Relaxed crystal structures

Ca2FeAl2Si3O12(OH) (P21/m), relaxed in r2SCAN+U:
{"group": "P2_1/m", "cell": {"a": 8.909, "b": 5.65, "c": 10.153, "beta": 115.39}, "sites": [["Ca", "2e", 0.2466, 0.25, 0.3504], ["Ca", "2e", 0.3945, 0.25, 0.0742], ["Fe", "2e", 0.2951, 0.25, 0.7246], ["Al", "2a", 0, 0, 0], ["Al", "2c", 0, 0, 0.5], ["H", "2e", 0.0559, 0.25, 0.8268], ["Si", "2e", 0.6605, 0.25, 0.4522], ["Si", "2e", 0.6862, 0.25, 0.7742], ["Si", "2e", 0.8158, 0.25, 0.1806], ["O", "2e", 0.0515, 0.25, 0.6285], ["O", "2e", 0.0856, 0.25, 0.9309], ["O", "2e", 0.486, 0.25, 0.3164], ["O", "2e", 0.5309, 0.25, 0.8138], ["O", "2e", 0.6212, 0.25, 0.5964], ["O", "2e", 0.9303, 0.25, 0.0901], ["O", "2e", 0.9575, 0.25, 0.3537], ["O", "4f", 0.202, 0.5143, 0.1635], ["O", "4f", 0.2329, 0.5069, 0.5392], ["O", "4f", 0.305, 0.5191, 0.8573]]}

LuFeO3 (P63cm), relaxed in r2SCAN+U:
{"group": "P6_3cm", "cell": {"a": 5.966, "c": 11.723}, "sites": [["Lu", "2a", 0, 0, 0.273], ["Lu", "4b", "1/3", "2/3", 0.2291], ["Fe", "6c", 0.334, 0, -0.0029], ["O", "6c", 0.3045, 0, 0.1625], ["O", "6c", 0.638, 0, 0.3333], ["O", "2a", 0, 0, 0.4727], ["O", "4b", "1/3", "2/3", 0.0174]]}

FeScO3 (P63cm), relaxed in r2SCAN+U:
{"group": "P6_3cm", "cell": {"a": 5.763, "c": 11.604}, "sites": [["Sc", "2a", 0, 0, 0.272], ["Sc", "4b", "1/3", "2/3", 0.2327], ["Fe", "6c", 0.3338, 0, -0.0016], ["O", "6c", 0.306, 0, 0.1677], ["O", "6c", 0.6383, 0, 0.3315], ["O", "2a", 0, 0, 0.4713], ["O", "4b", "1/3", "2/3", 0.0199]]}

FeSc2AlO6 (P31m), relaxed in r2SCAN+U:
{"group": "P31m", "cell": {"a": 5.681, "c": 11.481}, "sites": [["Sc", "1a", 0, 0, 0.272], ["Sc", "2b", "1/3", "2/3", 0.2345], ["Sc", "1a", 0, 0, 0.7616], ["Sc", "2b", "1/3", "2/3", 0.7209], ["Fe", "3c", 0.334, 0, -0.0077], ["Al", "3c", 0.6663, 0, 0.4934], ["O", "3c", 0.3085, 0, 0.1651], ["O", "3c", 0.3599, 0, 0.8221], ["O", "1a", 0, 0, 0.9659], ["O", "2b", "1/3", "2/3", 0.012], ["O", "3c", 0.641, 0, 0.3354], ["O", "3c", 0.6935, 0, 0.6524], ["O", "1a", 0, 0, 0.4724], ["O", "2b", "1/3", "2/3", 0.5091]]}

FeRhO3 (P63/mmc), relaxed in r2SCAN+U:
{"group": "P6_3/mmc", "cell": {"a": 3.214, "c": 12.074}, "sites": [["Fe", "2c", "1/3", "2/3", 0.25], ["Rh", "2a", 0, 0, 0], ["O", "2b", 0, 0, 0.25], ["O", "4f", "1/3", "2/3", 0.0787]]}

CuFeRh2O5 (P-6m2), relaxed in r2SCAN+U:
{"group": "P-6m2", "cell": {"a": 3.179, "c": 11.63}, "sites": [["Fe", "1c", "1/3", "2/3", 0], ["O", "1a", 0, 0, 0], ["O", "2h", "1/3", "2/3", 0.1782], ["Rh", "2g", 0, 0, 0.2614], ["O", "2i", "2/3", "1/3", 0.3436], ["Cu", "1f", "2/3", "1/3", 0.5]]}

CuFeRh2O5 (P-6m2), relaxed in r2SCANh:
{"group": "P-6m2", "cell": {"a": 3.161, "c": 11.612}, "sites": [["Fe", "1c", "1/3", "2/3", 0], ["O", "1a", 0, 0, 0], ["O", "2h", "1/3", "2/3", 0.1773], ["Rh", "2g", 0, 0, 0.2608], ["O", "2i", "2/3", "1/3", 0.3431], ["Cu", "1f", "2/3", "1/3", 0.5]]}

Li2CuFeRh4O9 (P-6m2), relaxed in r2SCAN+U:
{"group": "P-6m2", "cell": {"a": 3.126, "c": 20.944}, "sites": [["Fe", "1c", "1/3", "2/3", 0], ["O", "1a", 0, 0, 0], ["O", "2h", "1/3", "2/3", 0.0993], ["Rh", "2g", 0, 0, 0.1467], ["O", "2i", "2/3", "1/3", 0.1959], ["Li", "2h", "1/3", "2/3", 0.2563], ["O", "2g", 0, 0, 0.3167], ["Rh", "2i", "2/3", "1/3", 0.3659], ["O", "2h", "1/3", "2/3", 0.413], ["Cu", "1d", "1/3", "2/3", 0.5]]}

Fe3H9S2O15 (P1), relaxed in r2SCAN+U:
{"group": "P1", "cell": {"a": 7.049, "b": 7.054, "c": 7.075, "alpha": 63.15, "beta": 62.52, "gamma": 63.32}, "sites": [["Fe", "1a", 0, 0, 0], ["Fe", "1a", 0.0007, 0.502, 0.4892], ["Fe", "1a", 0.5058, 0.4898, 0.9975], ["H", "1a", 0.0677, 0.4085, 0.8809], ["H", "1a", 0.1166, 0.6037, 0.9219], ["H", "1a", 0.2827, 0.2012, 0.6861], ["H", "1a", 0.2974, 0.2232, 0.292], ["H", "1a", 0.3112, 0.7991, 0.7111], ["H", "1a", 0.6943, 0.7802, 0.6872], ["H", "1a", 0.6969, 0.196, 0.2746], ["H", "1a", 0.7208, 0.8079, 0.3046], ["H", "1a", 0.8628, 0.5896, 0.0019], ["S", "1a", 0.321, 0.808, 0.2957], ["S", "1a", 0.6962, 0.1832, 0.6877], ["O", "1a", 0.0199, 0.5012, 0.9802], ["O", "1a", 0.1189, 0.2511, 0.7443], ["O", "1a", 0.1804, 0.6702, 0.486], ["O", "1a", 0.1861, 0.9939, 0.1542], ["O", "1a", 0.2523, 0.7467, 0.8743], ["O", "1a", 0.273, 0.3786, 0.2672], ["O", "1a", 0.4057, 0.8981, 0.3812], ["O", "1a", 0.504, 0.3209, 0.8279], ["O", "1a", 0.5142, 0.6688, 0.156], ["O", "1a", 0.61, 0.0961, 0.6008], ["O", "1a", 0.7345, 0.6187, 0.7292], ["O", "1a", 0.7398, 0.2338, 0.1128], ["O", "1a", 0.8339, 0.9955, 0.8264], ["O", "1a", 0.8375, 0.3215, 0.498], ["O", "1a", 0.8838, 0.7661, 0.2604]]}

Li4FeRh5O11 (P63/mmc), relaxed in r2SCAN+U:
{"group": "P6_3/mmc", "cell": {"a": 3.105, "c": 49.246}, "sites": [["Rh", "2a", 0, 0, 0], ["O", "4f", "1/3", "2/3", 0.0212], ["Li", "4f", "2/3", "1/3", 0.0468], ["O", "4e", 0, 0, 0.0725], ["Rh", "4f", "1/3", "2/3", 0.0937], ["O", "4f", "2/3", "1/3", 0.1148], ["Li", "4e", 0, 0, 0.1405], ["O", "4f", "1/3", "2/3", 0.1662], ["Rh", "4f", "2/3", "1/3", 0.1873], ["O", "4e", 0, 0, 0.2077], ["Fe", "2b", 0, 0, 0.25], ["O", "2d", "2/3", "1/3", 0.25]]}

Li2CuFeRh4O9 (Cm), relaxed in r2SCAN+U:
{"group": "Cm", "cell": {"a": 5.293, "b": 9.121, "c": 15.142, "beta": 96.78}, "sites": [["Li", "2a", 0, 0, 0], ["Cu", "4b", -0.0002, 0.3335, -0.0006], ["O", "2a", 0.0423, 0, 0.1225], ["O", "4b", 0.0407, 0.3333, 0.1197], ["Rh", "2a", 0.7309, 0, 0.1895], ["Rh", "4b", 0.7322, 0.333, 0.1896], ["O", "2a", 0.4076, 0, 0.26], ["O", "4b", 0.4308, 0.3413, 0.26], ["Fe", "2a", 0.1136, 0, 0.3424], ["O", "2a", 0.8307, 0, 0.424], ["O", "4b", 0.8012, 0.3456, 0.4279], ["Fe", "2a", 0.5212, 0, 0.4939], ["Rh", "4b", 0.4977, 0.3321, 0.4973], ["O", "2a", 0.1813, 0, 0.5677], ["O", "4b", 0.1867, 0.3342, 0.5702], ["Li", "2a", 0.894, 0, 0.6547], ["Li", "4b", 0.8824, 0.3295, 0.6534], ["O", "2a", 0.5774, 0, 0.7387], ["O", "4b", 0.5762, 0.334, 0.7385], ["Rh", "2a", 0.2668, 0, 0.8102], ["Rh", "4b", 0.2688, 0.3342, 0.8101], ["O", "2a", 0.9582, 0, 0.8785], ["O", "4b", 0.9589, 0.3333, 0.8791]]}

Li2CuFeRh4O9 (R3m), relaxed in r2SCAN+U:
{"group": "R3m", "cell": {"a": 3.126, "c": 62.83}, "sites": [["Fe", "3a", 0, 0, 0.3334], ["O", "3a", 0, 0, 0], ["O", "3a", 0, 0, 0.3665], ["Rh", "3a", 0, 0, 0.049], ["O", "3a", 0, 0, 0.7314], ["Cu", "3a", 0, 0, 0.7604], ["O", "3a", 0, 0, 0.7894], ["Rh", "3a", 0, 0, 0.1384], ["O", "3a", 0, 0, 0.4882], ["Li", "3a", 0, 0, 0.8416], ["O", "3a", 0, 0, 0.1951], ["Rh", "3a", 0, 0, 0.5448], ["O", "3a", 0, 0, 0.8945], ["Li", "3a", 0, 0, 0.248], ["O", "3a", 0, 0, 0.6014], ["Rh", "3a", 0, 0, 0.9511], ["O", "3a", 0, 0, 0.3002]]}
